Relaxed crystal structures

Nb6BeSn (Pm-3), relaxed in r2SCAN:
{"group": "Pm-3", "cell": {"a": 5.184}, "sites": [["Be", "1a", 0, 0, 0], ["Sn", "1b", 0.5, 0.5, 0.5], ["Nb", "6f", 0.2373, 0, 0.5]]}

Nb15Al3Sn2 (P42/m), relaxed in r2SCAN:
{"group": "P4_2/m", "cell": {"a": 11.723, "c": 5.224}, "sites": [["Al", "2d", 0.5, 0, 0], ["Al", "4j", 0.0984, 0.1984, 0], ["Sn", "4j", 0.2977, 0.6018, 0], ["Nb", "2e", 0, 0, 0.25], ["Nb", "8k", 0.3972, 0.808, 0.2544], ["Nb", "4j", 0.2545, 0.0018, 0], ["Nb", "4j", 0.6593, 0.8037, 0], ["Nb", "4j", 0.0448, 0.5993, 0], ["Nb", "4j", 0.4513, 0.4002, 0], ["Nb", "4j", 0.8527, 0.1901, 0]]}

Ti4Nb3Sn (Im-3m), relaxed in r2SCAN:
{"group": "Im-3m", "cell": {"a": 6.579}, "sites": [["Sn", "2a", 0, 0, 0], ["Nb", "6b", 0, 0.5, 0.5], ["Ti", "8c", 0.25, 0.25, 0.25]]}

Nb15Al3Sn2 (P-4m2), relaxed in r2SCAN:
{"group": "P-4m2", "cell": {"a": 5.238, "c": 26.133}, "sites": [["Sn", "2g", 0, 0.5, 0.0521], ["Sn", "2g", 0, 0.5, 0.8464], ["Al", "2g", 0, 0.5, 0.2537], ["Al", "2g", 0, 0.5, 0.6465], ["Al", "2g", 0, 0.5, 0.4508], ["Nb", "1a", 0, 0, 0], ["Nb", "2e", 0, 0, 0.1033], ["Nb", "2e", 0, 0, 0.2064], ["Nb", "2e", 0, 0, 0.3045], ["Nb", "2e", 0, 0, 0.4017], ["Nb", "1d", 0, 0, 0.5], ["Nb", "4k", 0.2433, 0.5, 0.9492], ["Nb", "4k", 0.241, 0.5, 0.1556], ["Nb", "4k", 0.2579, 0.5, 0.7438], ["Nb", "4k", 0.2576, 0.5, 0.3524], ["Nb", "4k", 0.2554, 0.5, 0.5488]]}

Mg3Nb15Sn2 (P-4m2), relaxed in r2SCAN:
{"group": "P-4m2", "cell": {"a": 5.317, "c": 26.13}, "sites": [["Sn", "2g", 0, 0.5, 0.0512], ["Sn", "2g", 0, 0.5, 0.8487], ["Mg", "2g", 0, 0.5, 0.252], ["Mg", "2g", 0, 0.5, 0.6486], ["Mg", "2g", 0, 0.5, 0.4506], ["Nb", "1a", 0, 0, 0], ["Nb", "2e", 0, 0, 0.1019], ["Nb", "2e", 0, 0, 0.2039], ["Nb", "2e", 0, 0, 0.303], ["Nb", "2e", 0, 0, 0.4011], ["Nb", "1d", 0, 0, 0.5], ["Nb", "4k", 0.2492, 0.5, 0.9499], ["Nb", "4k", 0.2481, 0.5, 0.1525], ["Nb", "4k", 0.26, 0.5, 0.7478], ["Nb", "4k", 0.2629, 0.5, 0.3516], ["Nb", "4k", 0.2614, 0.5, 0.5496]]}

Nb6NiCu (Pm-3), relaxed in r2SCAN:
{"group": "Pm-3", "cell": {"a": 5.085}, "sites": [["Ni", "1a", 0, 0, 0], ["Cu", "1b", 0.5, 0.5, 0.5], ["Nb", "6f", 0.2475, 0, 0.5]]}

Nb15Al3Sn2 (R32), relaxed in r2SCAN:
{"group": "R32", "cell": {"a": 7.407, "c": 45.295}, "sites": [["Sn", "6c", 0, 0, 0.0517], ["Sn", "6c", 0, 0, 0.3516], ["Al", "6c", 0, 0, 0.1501], ["Al", "6c", 0, 0, 0.2483], ["Al", "6c", 0, 0, 0.4519], ["Nb", "9d", 0.2439, 0, 0], ["Nb", "18f", 0.2561, 0.0033, 0.1994], ["Nb", "18f", 0.2451, -0.0107, 0.4027], ["Nb", "18f", 0.7408, 0.0009, 0.1016], ["Nb", "18f", 0.7623, 0.002, 0.2989], ["Nb", "9e", 0.7418, 0, 0.5]]}

Nb15Al3Sn2 (R-3), relaxed in r2SCAN:
{"group": "R-3", "cell": {"a": 7.405, "c": 45.255}, "sites": [["Al", "3a", 0, 0, 0], ["Al", "3b", 0, 0, 0.5], ["Sn", "6c", 0, 0, 0.1014], ["Sn", "6c", 0, 0, 0.2996], ["Al", "6c", 0, 0, 0.2001], ["Al", "6c", 0, 0, 0.3998], ["Nb", "18f", 0.007, 0.2514, 0.0499], ["Nb", "18f", 0.0056, 0.2556, 0.2492], ["Nb", "18f", 0.0057, 0.2476, 0.4501], ["Nb", "18f", 0.0072, 0.2539, 0.6497], ["Nb", "18f", -0.0006, 0.2575, 0.8487]]}

Nb15Al3Sn2 (P2/m), relaxed in r2SCAN:
{"group": "P2/m", "cell": {"a": 10.246, "b": 10.361, "c": 10.2, "beta": 90.25}, "sites": [["Al", "1a", 0, 0, 0], ["Nb", "1b", 0, 0.5, 0], ["Nb", "2l", 0.5, 0.2508, 0.5], ["Sn", "2m", 0.7366, 0, 0.0672], ["Nb", "2m", 0.0638, 0, 0.7376], ["Al", "2n", 0.7377, 0.5, 0.0657], ["Al", "2n", 0.066, 0.5, 0.7392], ["Sn", "4o", 0.2372, 0.2509, 0.4321], ["Al", "4o", 0.5613, 0.2506, 0.7662], ["Nb", "2m", 0.3949, 0, 0.3932], ["Nb", "2m", 0.4639, 0, 0.1287], ["Nb", "2m", 0.1229, 0, 0.4645], ["Nb", "2n", 0.3973, 0.5, 0.3964], ["Nb", "2n", 0.4712, 0.5, 0.1257], ["Nb", "2n", 0.1206, 0.5, 0.47], ["Nb", "4o", 0.8992, 0.2537, 0.1046], ["Nb", "4o", 0.9665, 0.25, 0.368], ["Nb", "4o", 0.6236, 0.2551, 0.0309], ["Nb", "4o", 0.181, 0.1267, 0.1767], ["Nb", "4o", 0.181, 0.3765, 0.1782], ["Nb", "4o", 0.6774, 0.1242, 0.3204], ["Nb", "4o", 0.6827, 0.3753, 0.3149]]}
